Relaxed surfaces of WPt10Au4 (C2/m)

Miller indices refer to the conventional cell with roughly a = 4.9 Å, b = 8.4 Å, c = 11.9 Å, beta = 97.9°. A slab's termination, or an adsorbate's site, needn't be the most stable one. Unless it was free, the lattice is the bulk crystal's, which may come from another functional.

A (001) slab with OH added as an adsorbate (Au12HOPt30W3), relaxed in r2SCAN with the first 27 atoms held:
47
Lattice="-7.3109 4.2268 0 -0.0101 -8.4535 0 0 0 23.897" pbc="T T F"
Au -1.663 -5.698 6.039
Au -4.108 -4.284 6.039
Au -4.097 -1.471 6.039
Au -6.541 -0.058 6.039
Au -1.664 -0.058 6.039
Au -6.53 2.756 6.039
Pt -6.54 -2.877 6.222
Pt -1.663 -2.877 6.222
Pt -4.097 1.35 6.222
Pt -0.809 -7.086 8.5
Pt -3.251 -5.623 8.502
Pt -5.737 -4.237 8.5
Pt -0.86 -4.237 8.5
Pt -3.243 -2.859 8.5
Pt -5.685 -1.396 8.502
Pt -0.807 -1.396 8.502
Pt -3.294 -0.01 8.5
Pt -5.676 1.367 8.5
Pt -0.017 -5.63 10.699
W -2.444 -4.227 10.699
Pt -4.87 -2.824 10.699
Pt -2.451 -1.403 10.699
W -4.877 0 10.699
W 0 0 10.699
Pt -7.304 1.403 10.699
Pt -2.427 1.403 10.699
Pt -4.884 2.824 10.699
Pt -1.642 -5.586 12.893
Pt -4.022 -4.21 12.893
Pt -6.512 -2.827 12.898
Pt -1.637 -2.831 12.92
Pt -4.074 -1.361 12.901
Pt -6.458 0.017 12.901
Pt -1.569 -0.001 12.919
Pt -4.067 1.402 12.885
Pt -6.529 2.867 12.918
Pt -3.214 -5.558 15.18
Pt -5.649 -1.334 15.187
Au -0.763 -4.163 15.337
Au -3.228 -2.737 15.337
Pt -0.756 -1.304 15.264
Au -0.777 -6.941 15.358
Au -5.629 -4.136 15.358
Au -3.215 0.093 15.35
Au -5.628 1.488 15.35
O -0.884 -1.528 17.23
H -0.441 -0.764 17.622
